Relaxed structures: F-43m GaP(110) on R-3m RbNdO2(10-14)

4 cells of GaP(110) on 3 of RbNdO2(10-14), with [1-10] along [20-2-1]; the film is strained by +0.9% and +0.3% in the plane and −0.1% along its normal. The learned potential PET-MAD placed the film on the substrate, for up to three pairs of terminations. DFT then relaxed up to 6 Å on each side of the interface, with the rest of the substrate held and the rest of the film rigid, and the same atoms of each slab alone.

The interface (40 Ga, 21 Nd, 42 O, 40 P and 21 Rb atoms), relaxed in r2SCAN+rVV10:
164
Lattice="0 7.7528 0 -10.9017 0 0 0 0 50.4" pbc="T T F"
Rb -10.897 5.156 6.702
Rb -7.263 5.156 6.702
Rb -3.629 5.156 6.702
O -9.087 7.481 6.928
O -5.453 7.481 6.928
O -1.819 7.481 6.928
Nd -7.27 1.206 7.052
Nd -3.636 1.206 7.052
Nd -0.003 1.206 7.052
O -9.086 2.878 7.244
O -5.452 2.878 7.244
O -1.818 2.878 7.244
O -10.9 1.465 9.4
O -7.267 1.465 9.4
O -3.633 1.465 9.4
Nd -9.088 3.103 9.629
Nd -5.454 3.103 9.629
Nd -1.82 3.103 9.629
Rb -9.081 6.901 9.684
Rb -5.447 6.901 9.684
Rb -1.813 6.901 9.684
O -7.268 4.665 9.91
O -3.634 4.665 9.91
O 0 4.665 9.91
O -9.085 3.244 12.151
O -5.451 3.244 12.151
O -1.817 3.244 12.151
Rb -7.268 0.94 12.387
Rb -3.634 0.94 12.387
Rb 0 0.94 12.387
Nd -7.268 4.816 12.387
Nd -3.634 4.816 12.387
Nd 0 4.816 12.387
O -9.085 6.388 12.623
O -5.451 6.388 12.623
O -1.817 6.388 12.623
O -7.268 4.948 14.797
O -3.634 4.948 14.797
O 0 4.948 14.797
Rb -9.085 2.643 15.033
Rb -5.451 2.643 15.033
Rb -1.817 2.643 15.033
Nd -9.085 6.519 15.033
Nd -5.451 6.519 15.033
Nd -1.817 6.519 15.033
O -7.268 0.338 15.269
O -3.634 0.338 15.269
O 0 0.338 15.269
O -9.085 6.651 17.444
O -5.451 6.651 17.444
O -1.817 6.651 17.444
Nd -7.268 0.47 17.68
Nd -3.634 0.47 17.68
Nd 0 0.47 17.68
Rb -7.268 4.346 17.68
Rb -3.634 4.346 17.68
Rb 0 4.346 17.68
O -9.085 2.042 17.915
O -5.451 2.042 17.915
O -1.817 2.042 17.915
O -7.259 0.611 20.089
O -3.628 0.595 20.088
O -0.015 0.586 20.089
Nd -5.451 2.156 20.321
Rb -5.473 6.044 20.294
Rb -9.092 6.055 20.316
Rb -1.789 6.087 20.335
Nd -9.095 2.122 20.359
Nd -1.806 2.168 20.381
O -7.275 3.728 20.58
O -3.608 3.767 20.639
O -0.02 3.76 20.69
O -9.086 2.276 22.701
O -5.438 2.303 22.684
O -1.812 2.318 22.719
Rb -3.704 0.015 22.947
Nd -7.28 3.943 22.872
O -9.102 5.365 22.916
O -5.438 5.355 22.946
Nd -10.796 3.809 23.037
Nd -3.733 3.805 22.993
Rb -7.214 0.013 23.181
Rb 0.001 7.73 23.344
O -1.694 5.253 24.08
Ga -2.243 5.426 25.841
P -8.989 3.566 25.967
P -3.603 7.393 26.046
P -8.984 7.472 26.049
P -3.645 3.511 26.058
Ga -2.503 1.587 26.533
Ga -7.876 5.514 26.585
Ga -7.869 1.652 26.653
P -0.795 5.493 27.875
P -0.711 1.629 28.031
Ga -10.299 3.609 28.004
Ga -10.317 7.398 28.023
Ga -4.778 7.417 28.047
P -6.135 1.616 28.145
Ga -4.807 3.566 28.059
P -6.157 5.498 28.115
Ga -2.06 5.498 29.91
Ga -7.581 1.615 30.018
Ga -2.096 1.628 29.983
P -8.933 3.561 29.958
P -3.443 3.572 29.984
Ga -7.576 5.499 30.016
P -8.941 7.429 29.967
P -3.439 7.43 29.988
P -6.179 1.621 31.897
P -0.728 1.621 31.897
Ga -10.275 3.559 31.897
Ga -4.824 3.559 31.897
P -6.179 5.498 31.897
P -0.728 5.498 31.897
Ga -10.275 7.436 31.897
Ga -4.824 7.436 31.897
Ga -7.55 1.621 33.816
Ga -2.099 1.621 33.816
P -8.905 3.56 33.816
P -3.454 3.56 33.816
Ga -7.55 5.497 33.816
Ga -2.099 5.497 33.816
P -8.905 7.436 33.816
P -3.454 7.436 33.816
P -6.179 1.621 35.735
P -0.728 1.621 35.735
Ga -10.275 3.559 35.734
Ga -4.824 3.559 35.734
P -6.179 5.498 35.735
P -0.728 5.498 35.735
Ga -10.275 7.436 35.734
Ga -4.824 7.436 35.734
Ga -7.55 1.621 37.653
Ga -2.099 1.621 37.653
P -8.905 3.56 37.654
P -3.454 3.56 37.654
Ga -7.55 5.497 37.653
Ga -2.099 5.497 37.653
P -8.905 7.436 37.654
P -3.454 7.436 37.654
Ga -10.289 3.559 39.548
Ga -4.838 3.559 39.548
Ga -10.289 7.436 39.548
Ga -4.838 7.436 39.548
P -6.202 1.621 39.584
P -0.751 1.621 39.584
P -6.202 5.498 39.584
P -0.751 5.498 39.584
P -8.905 3.557 41.477
P -3.454 3.557 41.477
P -8.905 7.434 41.477
P -3.454 7.434 41.477
Ga -7.551 1.619 41.555
Ga -2.1 1.619 41.555
Ga -7.551 5.495 41.555
Ga -2.1 5.495 41.555
Ga -10.657 3.555 43.004
Ga -5.206 3.555 43.004
Ga -10.657 7.432 43.004
Ga -5.206 7.432 43.004
P -6.337 1.616 43.597
P -0.886 1.616 43.597
P -6.337 5.492 43.597
P -0.886 5.492 43.597

The strained slab of F-43m GaP(110) alone (40 Ga and 40 P atoms), relaxed in r2SCAN+rVV10:
80
Lattice="0 7.7528 0 -10.9017 0 0 0 0 30.72" pbc="T T F"
P -9.062 3.614 6.538
P -3.611 3.613 6.539
P -9.06 7.49 6.539
P -3.611 7.49 6.538
Ga -7.93 1.677 7.131
Ga -2.48 1.677 7.131
Ga -7.931 5.552 7.131
Ga -2.481 5.553 7.131
Ga -10.275 3.616 8.581
Ga -4.825 3.616 8.581
Ga -10.275 7.492 8.581
Ga -4.825 7.492 8.581
P -6.179 1.678 8.659
P -0.728 1.678 8.66
P -6.18 5.555 8.659
P -0.729 5.555 8.659
Ga -7.563 1.681 10.588
Ga -2.112 1.681 10.588
P -8.926 3.618 10.552
P -3.475 3.618 10.552
Ga -7.563 5.557 10.588
Ga -2.112 5.557 10.588
P -8.926 7.495 10.553
P -3.474 7.496 10.551
P -6.178 1.681 12.482
P -0.728 1.681 12.482
Ga -10.274 3.619 12.482
Ga -4.824 3.619 12.482
P -6.178 5.557 12.482
P -0.728 5.557 12.482
Ga -10.274 7.495 12.482
Ga -4.824 7.495 12.482
Ga -7.549 1.681 14.401
Ga -2.098 1.681 14.401
P -8.904 3.619 14.401
P -3.453 3.619 14.401
Ga -7.549 5.557 14.401
Ga -2.098 5.557 14.401
P -8.904 7.495 14.401
P -3.453 7.495 14.401
P -6.178 1.681 16.32
P -0.728 1.681 16.32
Ga -10.274 3.619 16.32
Ga -4.824 3.619 16.32
P -6.178 5.557 16.32
P -0.728 5.557 16.32
Ga -10.274 7.495 16.32
Ga -4.824 7.495 16.32
Ga -7.549 1.681 18.239
Ga -2.098 1.681 18.239
P -8.904 3.619 18.239
P -3.453 3.619 18.239
Ga -7.549 5.557 18.239
Ga -2.098 5.557 18.239
P -8.904 7.495 18.239
P -3.453 7.495 18.239
Ga -10.288 3.619 20.133
Ga -4.837 3.619 20.133
Ga -10.288 7.495 20.133
Ga -4.837 7.495 20.133
P -6.202 1.681 20.17
P -0.751 1.681 20.17
P -6.202 5.557 20.17
P -0.751 5.557 20.17
Ga -7.55 1.678 22.14
Ga -2.099 1.678 22.14
P -8.904 3.617 22.062
P -3.453 3.617 22.062
Ga -7.55 5.555 22.14
Ga -2.099 5.555 22.14
P -8.904 7.493 22.062
P -3.453 7.493 22.062
Ga -10.656 3.615 23.59
Ga -5.206 3.615 23.59
Ga -10.656 7.491 23.59
Ga -5.206 7.491 23.59
P -6.336 1.675 24.182
P -0.886 1.675 24.182
P -6.336 5.552 24.182
P -0.886 5.552 24.182
